Relaxed point defects in ScMgAuO3 (P21/m)

Each is one defect in a periodic cell, named by the atoms that it adds and removes. Nearby atoms may have rearranged, and its site needn't be the most stable one. Unless it was free, the lattice is the bulk crystal's, which may come from another functional.

One O vacancy (Au12Mg12O35Sc12, charge +2), loosely relaxed in r2SCAN:
71
Lattice="-3.6331 3.1651 -8.5282 -1.8119 6.3303 8.5257 10.8899 0 0.0049" pbc="T T T"
Mg -1.424 3.833 -7.373
Mg 4.102 3.932 -7.197
O -0.513 2.413 -6.332
O 4.948 2.355 -6.317
O -3.105 3.948 -6.301
O 2.303 3.964 -6.274
Au -0.295 5.573 -4.534
Au 4.934 2.348 -4.272
Au -0.476 2.49 -4.306
Au 4.967 5.525 -4.282
Au -3.102 3.973 -4.239
Au 2.234 3.99 -4.23
O -0.476 2.394 -2.245
O 4.937 2.369 -2.213
O 7.762 3.943 -2.182
O 2.288 3.972 -2.186
O -0.489 5.549 -2.189
O 4.938 5.529 -2.221
O -3.147 7.086 -2.214
O 2.273 7.147 -2.2
Sc 0.448 0.789 -1.391
Sc 5.912 0.773 -1.401
Sc 0.434 3.997 -1.376
Sc 5.926 3.959 -1.409
Sc 0.438 7.112 -1.355
Sc 5.907 7.11 -1.365
Mg 3.153 2.384 -1.289
Mg 8.635 2.372 -1.298
Mg -2.271 5.531 -1.311
Mg 3.144 5.578 -1.346
O 9.584 0.799 0.036
O 6.733 2.37 -0.003
O 6.752 5.522 -0.024
O 1.329 5.56 -0.014
O 4.116 7.11 0.035
O -4.123 8.687 -0.046
O 1.293 8.73 -0.013
O 4.076 0.854 0.116
O 1.406 2.365 0.054
O -1.311 3.941 0.058
O 4.069 3.881 0.117
O -1.333 7.146 0.059
Mg 2.222 4.079 1.162
Sc 5.107 2.377 1.297
Mg 7.752 3.969 1.334
Mg -3.165 7.119 1.327
Mg 2.272 7.12 1.324
Sc -0.463 2.368 1.395
Sc -0.473 5.542 1.396
Sc 4.986 5.542 1.373
Sc -0.47 8.704 1.381
Sc 4.965 8.697 1.387
O 8.584 2.361 2.204
O 0.543 3.949 2.228
O 5.951 3.954 2.231
O -2.301 5.549 2.209
O 3.133 5.509 2.192
O 5.931 7.117 2.247
O 0.484 7.126 2.265
Au 3.134 5.443 4.22
Au -2.275 5.556 4.247
Au 0.565 3.895 4.275
Au 5.881 3.954 4.284
Au 0.47 7.124 4.313
Au 5.917 7.136 4.305
O 3.12 5.532 6.281
O 8.586 5.537 6.302
O 0.492 7.12 6.346
O 5.938 7.136 6.35
Mg 1.332 5.503 7.185
Mg 6.793 5.54 7.217

One O vacancy (Au12Mg12O35Sc12, charge +1, atomic moments summing to 0.8 μB), loosely relaxed in r2SCAN:
71
Lattice="-3.6331 3.1651 -8.5282 -1.8119 6.3303 8.5257 10.8899 0 0.0049" pbc="T T T"
Mg -1.398 3.871 -7.284
Mg 4.103 3.942 -7.202
O -0.504 2.368 -6.335
O 4.95 2.363 -6.319
O -3.133 3.943 -6.293
O 2.32 3.948 -6.276
Au -0.372 5.546 -4.828
Au -0.471 2.437 -4.297
Au 4.946 2.357 -4.268
Au 4.968 5.527 -4.276
Au -3.128 3.961 -4.23
Au 2.258 3.972 -4.22
O -0.472 5.546 -2.256
O 7.746 0.807 -2.168
O -0.473 2.381 -2.232
O 4.942 2.371 -2.202
O 7.754 3.943 -2.174
O 2.302 3.961 -2.173
O 4.939 5.524 -2.209
O -3.147 7.103 -2.205
O 2.287 7.142 -2.192
Sc 0.464 0.79 -1.369
Sc 5.914 0.783 -1.365
Sc 0.438 4.007 -1.399
Sc 5.923 3.953 -1.374
Mg -2.252 5.535 -1.35
Sc 0.433 7.103 -1.396
Sc 5.907 7.11 -1.364
Mg 3.158 2.382 -1.265
Mg 8.635 2.373 -1.296
Mg 3.143 5.568 -1.327
O 9.579 0.798 0.038
O 6.74 2.372 0.01
O -1.315 3.945 0.037
O 6.75 5.532 -0.022
O 1.324 5.552 -0.021
O -1.329 7.136 0.036
O 4.118 7.115 0.032
O -4.12 8.693 -0.032
O 1.305 8.723 -0.014
O 4.085 0.849 0.124
O 1.396 2.359 0.059
O 4.077 3.889 0.125
Mg 2.237 4.042 1.231
Mg 7.748 3.963 1.319
Mg -3.17 7.108 1.311
Mg 2.265 7.131 1.31
Sc -0.46 2.373 1.389
Sc 5.065 2.376 1.372
Sc -0.474 5.547 1.37
Sc 4.979 5.541 1.385
Sc -0.466 8.7 1.381
Sc 4.967 8.694 1.383
O 8.59 2.368 2.203
O 0.509 3.963 2.227
O 5.963 3.965 2.232
O -2.299 5.542 2.197
O 3.128 5.545 2.191
O 5.932 7.117 2.246
O 0.482 7.12 2.255
Au 3.136 5.489 4.231
Au -2.274 5.551 4.242
Au 0.529 3.924 4.281
Au 5.898 3.957 4.291
Au 0.474 7.125 4.312
Au 5.916 7.131 4.308
O 8.591 5.543 6.306
O 3.12 5.551 6.296
O 0.498 7.126 6.356
Mg 1.333 5.516 7.206
Mg 6.795 5.543 7.219

One Au vacancy (Au11Mg12O36Sc12, charge -1), loosely relaxed in r2SCAN:
71
Lattice="-3.6331 3.1651 -8.5282 -1.8119 6.3303 8.5257 10.8899 0 0.0049" pbc="T T T"
Mg -1.351 3.985 -7.157
Mg 4.071 3.952 -7.221
O -0.498 2.367 -6.339
O 4.943 2.363 -6.344
O 2.295 3.946 -6.279
O -3.161 3.951 -6.288
Au -0.476 2.392 -4.298
Au 4.965 2.361 -4.288
Au 4.978 5.535 -4.296
Au -3.139 3.97 -4.231
Au 2.272 3.953 -4.225
O -0.505 2.367 -2.242
O 4.954 2.371 -2.215
O 2.313 3.951 -2.181
O 7.751 3.958 -2.184
O -0.465 5.538 -2.196
O 4.968 5.545 -2.232
O -3.128 7.14 -2.188
O 2.322 7.113 -2.185
Sc 0.469 0.805 -1.361
Sc 5.912 0.779 -1.353
Sc 0.439 3.988 -1.415
Sc 5.914 3.954 -1.355
Mg -2.245 5.542 -1.364
Sc 0.449 7.078 -1.423
Sc 5.921 7.126 -1.371
Mg 3.163 2.379 -1.28
Mg 8.603 2.374 -1.3
Mg 3.176 5.529 -1.301
O 4.146 0.759 0.013
O 9.568 0.781 0.029
O 1.285 2.363 -0.035
O 6.783 2.376 -0.034
O -1.33 3.935 0.032
O 4.148 3.99 0.011
O 1.342 5.541 -0.011
O 6.772 5.548 -0.027
O -1.328 7.138 0.031
O 4.131 7.125 0.024
O -4.128 8.705 -0.024
O 1.331 8.712 -0.018
Mg 7.718 3.945 1.3
Sc -0.469 5.537 1.342
Mg -3.164 7.119 1.292
Mg 2.264 7.113 1.289
Sc -0.466 2.375 1.361
Sc 4.906 2.373 1.436
Mg 2.283 3.933 1.354
Sc 4.978 5.532 1.373
Sc -0.469 8.706 1.365
Sc 4.974 8.702 1.372
O 3.149 2.379 2.137
O 8.579 2.362 2.181
O 0.474 3.961 2.235
O 5.94 3.964 2.238
O -2.304 5.533 2.171
O 3.139 5.548 2.187
O 0.481 7.112 2.228
O 5.938 7.121 2.227
Au -2.273 5.54 4.226
Au 3.159 5.521 4.23
Au 5.918 3.95 4.3
Au 0.505 3.957 4.294
Au 0.476 7.12 4.298
Au 5.924 7.119 4.295
O 3.146 5.541 6.283
O 8.594 5.544 6.3
O 5.941 7.116 6.346
O 0.499 7.127 6.351
Mg 6.799 5.533 7.223
Mg 1.371 5.551 7.234

One interstitial O atom (Au12Mg12O37Sc12, charge -2), loosely relaxed in r2SCAN:
73
Lattice="-3.6331 3.1651 -8.5282 -1.8119 6.3303 8.5257 10.8899 0 0.0049" pbc="T T T"
Mg 4.107 3.897 -7.197
Mg -1.327 3.98 -7.221
O -0.465 2.402 -6.325
O -3.126 3.965 -6.26
O 2.306 3.978 -6.307
Au 4.959 2.322 -4.294
Au -0.502 2.394 -4.272
Au 2.226 3.956 -4.269
Au -0.476 5.532 -4.317
Au 4.943 5.546 -4.264
Au -3.139 3.972 -4.197
O -3.11 7.226 -2.265
O 2.286 0.835 -2.193
O 4.902 2.287 -2.235
O -0.568 2.384 -2.208
O 2.194 3.947 -2.237
O -0.562 5.529 -2.229
O 4.905 5.606 -2.208
O 7.778 3.962 -2.138
O 2.314 7.072 -2.048
Sc 5.857 3.941 -1.611
Sc 5.94 0.699 -1.421
Sc 5.94 7.2 -1.412
Sc 0.454 0.831 -1.344
Mg 3.107 2.417 -1.3
Sc 0.382 3.959 -1.348
Mg 3.112 5.454 -1.271
Mg -2.345 5.633 -1.264
Sc 0.437 7.087 -1.345
Mg 8.543 2.292 -1.249
O 6.905 1.801 -0.081
O 3.79 3.93 -0.065
O 6.923 6.137 -0.076
O 4.122 0.744 -0.004
O 1.253 2.379 -0.022
O 1.244 5.51 -0.017
O -1.285 7.137 0.048
O 4.157 7.17 0.03
O 1.313 8.555 -0.01
O -4.117 8.881 -0.023
O 9.6 0.77 0.062
O -1.34 3.947 0.086
O 6.185 3.973 0.276
Sc 5.109 2.456 1.202
Sc 5.127 5.477 1.21
Mg 2.321 3.946 1.32
Mg 2.309 7.094 1.3
Mg -3.13 7.184 1.327
Sc -0.463 2.362 1.371
Sc -0.461 5.541 1.369
Sc -0.433 8.732 1.362
Sc 5.021 8.684 1.375
Mg 7.701 3.95 1.51
O 3.229 5.539 2.13
O 8.585 2.336 2.222
O 3.224 2.363 2.155
O 0.512 3.948 2.208
O -2.304 5.563 2.209
O 0.507 7.115 2.236
O 5.957 7.108 2.226
O 3.165 8.677 2.191
O 5.859 3.947 2.508
Au 3.186 5.513 4.179
Au 0.498 4.014 4.25
Au -2.291 5.581 4.253
Au 0.47 7.147 4.292
Au 5.93 7.075 4.26
Au 5.859 3.93 4.476
O 3.118 5.46 6.254
O 8.557 5.62 6.302
O 5.972 7.024 6.279
Mg 1.362 5.605 7.224
Mg 6.812 5.497 7.281

One interstitial Mg atom (Au12Mg13O36Sc12, charge +2), loosely relaxed in r2SCAN:
73
Lattice="-3.6331 3.1651 -8.5282 -1.8119 6.3303 8.5257 10.8899 0 0.0049" pbc="T T T"
Mg 4.094 3.941 -7.208
Mg -1.346 3.96 -7.205
O -0.508 2.357 -6.336
O 4.96 2.362 -6.331
O -3.144 3.94 -6.291
O 2.303 3.97 -6.285
Au -0.489 2.328 -4.295
Au 4.941 2.398 -4.291
Au -0.51 5.506 -4.296
Au 4.94 5.582 -4.314
Au 2.29 3.911 -4.231
Au -3.152 4.002 -4.242
O 4.938 5.553 -2.257
O -0.485 2.359 -2.237
O 4.94 2.368 -2.238
O 2.293 3.939 -2.19
O 7.757 3.961 -2.2
O -0.49 5.535 -2.238
O -3.118 7.121 -2.197
O 7.733 0.825 -2.13
O 2.284 7.106 -2.132
Sc 0.458 3.949 -1.368
Sc 5.905 3.954 -1.433
Sc 5.92 7.122 -1.403
Sc 0.477 0.802 -1.334
Sc 5.887 0.792 -1.325
Mg 3.165 2.379 -1.288
Mg 8.63 2.386 -1.306
Mg -2.272 5.535 -1.333
Mg 3.148 5.518 -1.34
Sc 0.437 7.125 -1.34
O 6.758 5.541 -0.051
O 1.311 2.373 -0.01
O 6.745 2.418 -0.017
O -1.345 3.948 0.017
O 4.11 3.962 0.004
O 1.278 5.524 -0.006
O -1.333 7.122 0.03
O 4.12 7.123 0.019
O -4.108 8.681 -0.017
O 1.309 8.708 -0.005
O 4.135 0.81 0.054
O 9.579 0.775 0.06
Mg 7.734 3.899 1.154
Sc 4.872 5.542 1.2
Mg -3.146 7.184 1.158
Mg 2.243 3.949 1.317
Mg 2.25 7.126 1.32
Sc -0.477 2.359 1.383
Sc 4.989 2.391 1.385
Sc -0.473 5.533 1.36
Sc -0.472 8.713 1.395
Sc 4.986 8.687 1.377
O 3.145 2.382 2.188
O 8.56 2.389 2.178
O 0.468 3.952 2.239
O -2.37 5.537 2.182
O 3.131 5.535 2.179
O 0.474 7.112 2.246
O 5.95 4.047 2.258
O 5.954 7.033 2.264
Mg 6.877 5.531 3.267
Au 3.189 5.542 4.225
Au 0.536 3.917 4.291
Au -1.794 5.546 4.316
Au 0.558 7.176 4.306
Au 5.723 3.663 4.383
Au 5.742 7.414 4.383
O 3.159 5.548 6.288
O 8.595 5.554 6.343
O 0.503 7.134 6.351
Mg 6.791 5.547 7.222
Mg 1.367 5.551 7.187

One interstitial Mg atom (Au12Mg13O36Sc12, charge +1, atomic moments summing to 0.8 μB), loosely relaxed in r2SCAN:
73
Lattice="-3.6331 3.1651 -8.5282 -1.8119 6.3303 8.5257 10.8899 0 0.0049" pbc="T T T"
Mg 4.095 3.94 -7.198
Mg -1.349 3.969 -7.217
O -0.512 2.36 -6.349
O 4.967 2.363 -6.326
O -3.145 3.922 -6.302
O 2.305 3.981 -6.276
Au -0.496 2.286 -4.306
Au 4.96 2.418 -4.289
Au -0.474 5.499 -4.284
Au 4.922 5.631 -4.325
Au -3.152 3.969 -4.249
Au 2.28 3.953 -4.217
O 4.883 5.553 -2.271
O 2.328 0.817 -2.171
O -0.487 2.355 -2.245
O 4.916 2.374 -2.238
O 7.741 3.945 -2.203
O 2.279 3.951 -2.176
O -0.496 5.525 -2.224
O -3.118 7.084 -2.189
O 7.699 0.835 -2.144
O 2.246 7.107 -2.13
Sc 0.457 0.775 -1.365
Sc 5.878 3.973 -1.445
Sc 5.874 7.128 -1.443
Sc 5.864 0.807 -1.323
Mg 3.149 2.389 -1.271
Mg 8.627 2.376 -1.32
Sc 0.445 3.944 -1.334
Mg -2.281 5.509 -1.314
Mg 3.117 5.533 -1.308
Sc 0.408 7.112 -1.309
O 6.658 5.529 -0.123
O 1.316 2.357 -0.013
O 6.724 2.421 -0.019
O -1.338 3.904 -0.012
O 4.097 3.957 0.023
O 1.282 5.524 0.013
O -1.317 7.176 0.015
O -4.104 8.678 -0.036
O 1.313 8.736 -0.006
O 4.135 0.831 0.062
O 9.552 0.793 0.078
O 4.085 7.093 0.057
Mg 7.716 3.88 1.111
Mg -3.156 7.209 1.104
Sc 4.906 5.539 1.244
Mg 2.253 3.95 1.31
Mg 2.268 7.107 1.321
Sc -0.485 2.348 1.363
Sc 4.99 2.402 1.401
Sc -0.475 8.724 1.384
Sc 4.981 8.677 1.357
Sc -0.515 5.536 1.487
O -2.463 5.542 1.895
O 3.147 2.379 2.2
O 8.555 2.398 2.17
O 0.493 3.911 2.226
O 3.135 5.52 2.197
O 0.504 7.156 2.233
O 5.974 4.05 2.283
O 5.976 7.036 2.265
Mg 7.152 5.544 3.302
Au 3.177 5.536 4.236
Au 0.605 3.809 4.286
Au 0.63 7.26 4.301
Au 5.744 3.77 4.379
Au -1.479 5.543 4.411
Au 5.749 7.329 4.36
O 3.151 5.549 6.293
O 8.486 5.558 6.464
Mg 1.354 5.537 7.168
Mg 6.718 5.552 7.254

One interstitial Sc atom (Au12Mg12O36Sc13, charge +3), loosely relaxed in r2SCAN:
73
Lattice="-3.6331 3.1651 -8.5282 -1.8119 6.3303 8.5257 10.8899 0 0.0049" pbc="T T T"
Mg 4.114 3.939 -7.179
Mg -1.338 3.95 -7.188
O 4.953 2.346 -6.308
O -0.465 2.419 -6.253
O -3.138 3.902 -6.301
O 2.34 3.973 -6.249
Au 0.004 5.497 -4.351
Au 4.938 2.314 -4.269
Au 7.551 3.584 -4.267
Au -0.481 2.439 -4.215
Au 2.37 3.936 -4.187
Au 5.041 5.518 -4.23
Mg -2.268 5.624 -3.434
O -0.507 2.417 -2.165
O 4.959 2.363 -2.211
O 7.8 4.073 -2.178
O -0.583 5.539 -2.195
O 4.997 5.542 -2.19
O 2.299 0.806 -2.137
O 2.323 3.966 -2.143
O -3.088 7.014 -2.144
O 2.324 7.116 -2.136
Sc 5.895 0.759 -1.352
Sc 0.45 0.812 -1.33
Mg 3.179 2.376 -1.263
Mg 8.592 2.359 -1.256
Sc 5.885 3.931 -1.327
Sc 0.51 3.958 -1.306
Mg 3.204 5.541 -1.268
Sc 0.507 7.126 -1.309
Sc 5.883 7.141 -1.308
Sc -2.281 5.534 -0.842
O 1.315 2.385 0.017
O 6.788 2.388 -0.015
O 4.16 3.961 0.044
O 1.297 5.547 0.027
O -4.104 8.677 -0.01
O 1.309 8.688 -0.002
O 4.145 0.771 0.053
O 9.562 0.787 0.063
O -1.333 3.963 0.13
O 6.753 5.532 0.056
O -1.31 7.102 0.135
O 4.144 7.095 0.054
Mg 2.287 3.936 1.348
Sc -0.45 2.337 1.416
Sc 5.018 2.37 1.361
Sc 4.952 5.519 1.443
Mg 2.28 7.107 1.351
Sc -0.443 8.743 1.429
Sc 4.958 8.672 1.371
Mg 7.723 3.9 1.51
Sc -0.395 5.552 1.545
Mg -3.189 7.192 1.502
O 3.18 2.364 2.17
O 3.114 5.515 2.24
O -2.311 5.555 2.24
O 8.62 2.328 2.266
O 0.508 3.914 2.271
O 5.925 3.944 2.305
O 5.9 7.106 2.302
O 0.517 7.173 2.314
Au 0.183 4.463 4.278
Au 3.113 5.47 4.28
Au 8.523 5.599 4.29
Au 5.902 7.048 4.348
Au 5.987 3.98 4.358
Au 0.49 7.246 4.362
O 3.119 5.49 6.334
O 8.581 5.55 6.337
O 5.932 7.12 6.376
Mg 6.795 5.55 7.263
Mg 1.344 5.556 7.27

One interstitial Sc atom (Au12Mg12O36Sc13, charge +2, atomic moments summing to 0.8 μB), loosely relaxed in r2SCAN:
73
Lattice="-3.6331 3.1651 -8.5282 -1.8119 6.3303 8.5257 10.8899 0 0.0049" pbc="T T T"
Mg 4.091 3.902 -7.202
Mg -1.367 3.942 -7.132
O -0.471 2.379 -6.251
O -3.148 3.931 -6.229
O 2.323 3.924 -6.226
Au 4.964 2.358 -4.269
Au -0.403 5.426 -4.268
Au -0.466 2.381 -4.209
Au 2.25 3.879 -4.18
Au -3.151 4.004 -4.179
Au 4.754 5.312 -4.238
O 4.939 2.308 -2.212
O -0.494 2.389 -2.157
O 4.922 5.46 -2.169
O -0.495 5.553 -2.199
O 2.3 3.928 -2.145
O 7.75 3.925 -2.12
O 2.311 7.111 -2.15
O -3.004 7.143 -1.927
Sc 5.897 7.112 -1.456
Sc 5.888 0.732 -1.344
Sc 0.48 0.791 -1.304
Mg 3.163 2.344 -1.271
Sc 0.508 3.927 -1.276
Sc 5.865 3.876 -1.317
Mg 3.163 5.525 -1.264
Mg 8.603 2.3 -1.237
Sc 0.536 7.1 -1.233
Sc -2.282 5.464 -1.081
O 1.348 2.339 -0.009
O 6.74 2.3 -0.009
O 1.354 5.546 0
O 6.765 5.473 0.005
O 4.173 7.11 0.021
O 1.327 8.673 0.019
O 4.15 0.725 0.088
O 9.569 0.781 0.072
O -1.337 3.946 0.117
O 4.135 3.885 0.062
O -4.108 8.719 0.055
O -1.252 7.083 0.155
Mg 2.365 3.911 1.332
Mg 2.309 7.097 1.347
Sc -0.46 2.341 1.438
Sc 5.017 2.332 1.398
Sc 5.024 5.529 1.363
Mg -3.171 7.16 1.416
Sc 4.991 8.688 1.381
Mg 7.726 3.92 1.467
Sc -0.408 5.508 1.528
Sc -0.432 8.669 1.491
O 0.6 3.902 2.127
O 3.186 2.322 2.243
O 8.547 2.293 2.232
O 3.197 5.53 2.161
O -2.328 5.562 2.231
O 3.157 8.671 2.217
O 5.923 3.932 2.284
O 0.556 7.093 2.33
O 5.934 7.111 2.279
Au -0.453 3.81 4.113
Au 3.476 5.778 4.179
Au 5.911 3.94 4.34
Au 8.498 5.692 4.289
Au 5.955 7.165 4.339
Au 0.537 7.003 4.378
Mg 1.78 4.253 5.086
O 3.082 5.428 6.297
O 8.572 5.576 6.345
O 0.513 7.063 6.406
O 5.922 7.09 6.381
Mg 6.813 5.522 7.264
Mg 1.348 5.605 7.498

One interstitial Au atom (Au13Mg12O36Sc12, charge +1), loosely relaxed in r2SCAN:
73
Lattice="-3.6331 3.1651 -8.5282 -1.8119 6.3303 8.5257 10.8899 0 0.0049" pbc="T T T"
Mg -1.363 3.885 -7.257
Mg 4.087 3.962 -7.231
O 4.963 2.377 -6.342
O -3.152 3.934 -6.296
O 2.304 3.955 -6.299
Au -0.45 2.366 -4.309
Au 4.999 2.381 -4.306
Au -0.905 5.263 -4.317
Au 5.013 5.469 -4.295
Au 7.619 3.858 -4.234
Au 2.324 3.96 -4.25
O -0.471 2.368 -2.256
O 4.99 2.383 -2.256
O 2.367 0.824 -2.209
O 7.744 3.938 -2.193
O 2.317 3.963 -2.217
O -0.56 5.489 -2.236
O 4.992 5.527 -2.232
O -3.112 7.138 -2.208
O 2.361 7.149 -2.048
Sc 0.531 0.823 -1.363
Sc 5.951 0.786 -1.375
Sc 0.472 3.951 -1.388
Sc 0.474 7.099 -1.449
Sc 5.946 7.129 -1.368
Mg 3.205 2.399 -1.319
Mg 8.637 2.374 -1.306
Sc 5.934 3.945 -1.335
Mg -2.3 5.538 -1.294
Mg 3.193 5.518 -1.303
O 6.783 2.334 -0.055
O 1.321 5.519 -0.062
O 4.152 0.776 -0.004
O 9.588 0.783 0.019
O 1.317 2.384 -0.049
O -1.314 3.925 0.021
O 4.098 3.943 0
O 6.805 5.575 -0.048
O -1.276 7.138 -0.013
O 4.183 7.14 0.031
O -4.074 8.721 -0.02
O 1.336 8.733 -0.029
Sc 4.959 2.358 1.339
Mg 2.283 3.938 1.287
Mg 7.783 3.958 1.342
Sc -0.405 5.551 1.312
Mg -3.142 7.123 1.285
Mg 2.303 7.138 1.25
Sc -0.438 8.699 1.324
Sc -0.448 2.37 1.351
Sc 5.011 5.533 1.354
Sc 4.992 8.69 1.36
O 3.063 2.297 2.14
O 5.966 3.941 2.075
O 3.143 5.548 2.148
O -2.224 5.575 2.137
O 8.61 2.349 2.198
O 0.501 3.955 2.223
O 0.544 7.135 2.207
O 5.963 7.114 2.236
O -2.27 8.684 2.178
Au 4.817 3.409 4.054
Au 3.155 5.613 4.19
Au -1.755 5.844 4.172
Au 0.488 3.972 4.28
Au 5.945 7.122 4.283
Au 0.625 7.218 4.268
Au 7.01 4.51 4.599
O 3.175 5.554 6.242
O 8.705 5.591 6.306
O 5.977 7.127 6.318
Mg 1.4 5.55 7.194
Mg 6.861 5.595 7.277

O in place of one Mg atom (Au12Mg11O37Sc12, charge -2), loosely relaxed in r2SCAN:
72
Lattice="-3.6331 3.1651 -8.5282 -1.8119 6.3303 8.5257 10.8899 0 0.0049" pbc="T T T"
Mg 4.118 3.946 -7.197
O -2.689 3.946 -6.843
O 2.324 3.94 -6.296
O 7.085 3.943 -5.844
Au -0.459 2.326 -4.257
Au 4.958 2.335 -4.319
Au -0.46 5.576 -4.277
Au 4.956 5.552 -4.332
Au 2.316 3.959 -4.247
Au 7.654 3.947 -3.944
O 4.961 5.489 -2.262
O -0.469 2.326 -2.202
O 4.969 2.375 -2.243
O 2.342 3.978 -2.214
O -0.501 5.577 -2.223
O -3.094 7.101 -2.213
O 2.334 7.127 -2.223
O 7.852 3.948 -1.98
Sc 5.924 7.114 -1.459
Sc 5.927 0.784 -1.373
Sc 0.473 3.959 -1.44
Sc 0.5 7.136 -1.381
Sc 0.554 0.788 -1.251
Mg 3.177 2.384 -1.268
Sc 5.929 3.938 -1.338
Mg 3.187 5.548 -1.32
Mg 8.658 2.311 -1.236
Mg -2.237 5.58 -1.236
O -4.16 8.499 -0.152
O 1.306 2.576 -0.14
O 1.337 5.588 -0.056
O 1.372 8.682 -0.068
O 4.284 0.775 -0.032
O 9.576 0.787 0.021
O 6.802 2.352 -0.034
O 4.135 3.947 -0.008
O -1.267 3.972 0.048
O 6.754 5.522 -0.031
O -1.325 7.122 0.004
O 4.13 7.109 -0.025
Sc -0.37 2.381 1.327
Mg 2.282 3.936 1.265
Mg 7.729 3.937 1.283
Mg -3.187 7.144 1.285
Mg 2.269 7.131 1.262
Sc 5.049 8.699 1.306
Sc 4.922 2.318 1.369
Sc -0.457 5.549 1.374
Sc 4.982 5.526 1.354
Sc -0.533 8.732 1.372
O 3.135 5.555 2.14
O 8.606 2.401 2.15
O 5.944 3.943 2.19
O 0.515 3.971 2.228
O -2.313 5.523 2.15
O 0.501 7.128 2.22
O 5.925 7.11 2.228
O 3.152 8.658 2.151
O 3.233 2.552 2.262
O -2.218 8.517 2.277
Au -2.265 5.546 4.206
Au 3.172 5.545 4.196
Au 0.515 3.955 4.28
Au 5.936 3.964 4.252
Au 0.495 7.118 4.298
Au 5.939 7.115 4.29
O 3.155 5.535 6.269
O 8.624 5.589 6.279
O 5.976 7.115 6.334
O 0.526 7.12 6.37
Mg 6.831 5.536 7.208
Mg 1.37 5.534 7.264

O in place of one Mg atom (Au12Mg11O37Sc12, charge -4), loosely relaxed in r2SCAN:
72
Lattice="-3.6331 3.1651 -8.5282 -1.8119 6.3303 8.5257 10.8899 0 0.0049" pbc="T T T"
Mg 4.166 3.938 -7.181
O 2.344 3.944 -6.315
O 7.098 3.958 -5.792
Au 4.938 2.313 -4.313
Au 2.322 3.999 -4.277
Au -0.46 5.585 -4.271
Au 4.956 5.564 -4.35
Au -0.46 2.324 -4.21
Au 7.544 3.921 -3.913
O 2.341 4.049 -2.264
O 4.948 5.455 -2.273
O -0.484 2.346 -2.151
O 4.92 2.358 -2.227
O -0.509 5.622 -2.223
O -3.083 7.043 -2.238
O 2.328 7.163 -2.212
O 2.345 0.792 -2.106
O 7.864 3.91 -1.958
Sc 5.926 7.073 -1.452
Sc 0.467 3.996 -1.438
Sc 0.497 7.155 -1.353
Sc 5.888 0.784 -1.344
Sc 5.936 3.917 -1.35
Mg 3.189 5.581 -1.305
Sc 0.526 0.776 -1.232
Mg 8.628 2.268 -1.209
Mg 3.131 2.449 -1.249
Mg -2.234 5.545 -1.214
O 1.446 2.92 -0.138
O -4.029 8.173 -0.132
O 9.333 0.748 -0.015
O 4.283 0.758 0.014
O 6.748 2.348 -0.036
O 4.157 3.96 0.003
O 6.762 5.411 -0.018
O 1.345 5.698 -0.034
O 4.125 7.047 -0.032
O -1.3 7.111 0.035
O 1.321 8.676 -0.047
O -1.261 4.032 0.051
O 0.854 0.804 0.649
Mg 7.739 3.946 1.275
Mg 2.32 3.978 1.288
Sc 5.005 5.555 1.332
Mg -3.151 7.117 1.321
Mg 2.285 7.134 1.272
Sc -0.252 2.289 1.374
Sc 4.926 2.328 1.363
Sc -0.434 5.53 1.374
Sc -0.526 8.722 1.393
Sc 5.168 8.817 1.367
O 8.622 2.423 2.128
O 5.944 3.945 2.202
O 0.554 3.99 2.243
O -2.289 5.516 2.184
O 3.166 5.565 2.167
O 5.959 7.098 2.243
O 3.173 8.638 2.159
O 3.225 2.534 2.265
O 0.508 7.128 2.261
O -2.218 8.526 2.318
Au -2.264 5.531 4.244
Au 3.162 5.548 4.225
Au 0.522 3.934 4.277
Au 5.929 3.978 4.263
Au 0.489 7.119 4.345
Au 5.918 7.101 4.286
O 3.112 5.538 6.297
O 8.608 5.549 6.319
O 5.914 7.103 6.315
Mg 1.329 5.49 7.313
Mg 6.815 5.565 7.262

O in place of one Mg atom (Au12Mg11O37Sc12, charge -3, atomic moments summing to 0.9 μB), loosely relaxed in r2SCAN:
72
Lattice="-3.6331 3.1651 -8.5282 -1.8119 6.3303 8.5257 10.8899 0 0.0049" pbc="T T T"
Mg 4.128 3.938 -7.207
O 2.328 3.945 -6.311
O 6.948 3.946 -5.779
Au 4.928 2.315 -4.319
Au 2.312 3.994 -4.273
Au -0.451 5.585 -4.278
Au 4.939 5.568 -4.343
Au -0.435 2.295 -4.193
Au 7.646 3.927 -3.971
O 2.347 4.036 -2.255
O 4.968 5.467 -2.275
O 4.952 2.37 -2.244
O -0.5 5.605 -2.227
O -3.079 7.052 -2.24
O 2.35 7.163 -2.221
O 2.328 0.789 -2.09
O -0.431 2.278 -2.134
O 7.883 3.911 -2.007
Sc 0.466 3.965 -1.47
Sc 5.926 7.112 -1.487
Sc 5.906 0.781 -1.359
Sc 0.513 7.146 -1.369
Mg 3.159 2.439 -1.284
Sc 5.953 3.926 -1.347
Mg 3.196 5.576 -1.318
Mg 8.661 2.27 -1.235
Mg -2.233 5.55 -1.228
Sc 0.613 0.787 -1.015
O 1.395 2.774 -0.164
O -4.075 8.303 -0.156
O 1.339 8.682 -0.058
O 4.289 0.764 -0.008
O 9.417 0.76 0.011
O 6.772 2.351 -0.048
O -1.27 4.004 0.047
O 4.153 3.955 -0.017
O 6.777 5.448 -0.031
O 1.343 5.653 -0.047
O -1.313 7.117 0.02
O 4.134 7.076 -0.033
O 0.903 0.802 1.071
Mg 2.292 3.944 1.257
Mg 7.726 3.962 1.278
Sc 4.99 5.536 1.327
Mg -3.17 7.145 1.302
Mg 2.259 7.117 1.264
Sc 4.921 2.326 1.357
Sc -0.356 2.359 1.374
Sc -0.453 5.549 1.368
Sc -0.539 8.726 1.389
Sc 5.068 8.735 1.355
O 8.578 2.42 2.141
O 3.148 5.549 2.143
O 5.938 3.948 2.195
O 0.53 3.988 2.228
O -2.299 5.527 2.188
O 5.939 7.095 2.231
O 3.131 8.634 2.155
O 3.231 2.546 2.262
O 0.496 7.125 2.26
O -2.216 8.519 2.329
Au 3.165 5.543 4.201
Au 0.519 3.94 4.269
Au 5.937 3.982 4.255
Au -2.25 5.565 4.257
Au 5.927 7.099 4.281
Au 0.475 7.116 4.352
O 3.138 5.532 6.274
O 8.663 5.625 6.337
O 5.939 7.108 6.313
Mg 6.847 5.575 7.231
Mg 1.357 5.49 7.272
